Relaxed crystal structures

YCrF6 (Fm-3m), relaxed in r2SCAN+U:
{"group": "Fm-3m", "cell": {"a": 8.153}, "sites": [["Y", "4a", 0, 0, 0], ["Cr", "4b", 0.5, 0.5, 0.5], ["F", "24e", 0.266, 0, 0]]}

Na3CrF6 (R-3), relaxed in r2SCAN+U:
{"group": "R-3", "cell": {"a": 5.64, "c": 13.73}, "sites": [["Cr", "3a", 0, 0, 0], ["Na", "3b", 0, 0, 0.5], ["Na", "6c", 0, 0, 0.2241], ["F", "18f", 0.2536, 0.2905, 0.0824]]}

Li3CrF6 (R-3), relaxed in r2SCAN+U:
{"group": "R-3", "cell": {"a": 5.027, "c": 13.665}, "sites": [["Cr", "3a", 0, 0, 0], ["Li", "3b", 0, 0, 0.5], ["Li", "6c", 0, 0, 0.3013], ["F", "18f", 0.3055, 0.3362, 0.075]]}

AlCrF6 (R-3), relaxed in r2SCAN+U:
{"group": "R-3", "cell": {"a": 4.903, "c": 12.888}, "sites": [["Cr", "3a", 0, 0, 0], ["Al", "3b", 0, 0, 0.5], ["F", "18f", 0.2826, 0.3439, 0.0858]]}

K3CrF6 (R-3), relaxed in r2SCAN+U:
{"group": "R-3", "cell": {"a": 6.25, "c": 14.456}, "sites": [["Cr", "3a", 0, 0, 0], ["K", "3b", 0, 0, 0.5], ["K", "6c", 0, 0, 0.2403], ["F", "18f", 0.2177, 0.274, 0.0766]]}

LaCrF6 (R-3m), relaxed in r2SCAN+U:
{"group": "R-3m", "cell": {"a": 7.005, "c": 6.871}, "sites": [["Cr", "3a", 0, 0, 0], ["La", "3b", 0, 0, 0.5], ["F", "18h", 0.121, 0.242, 0.1746]]}
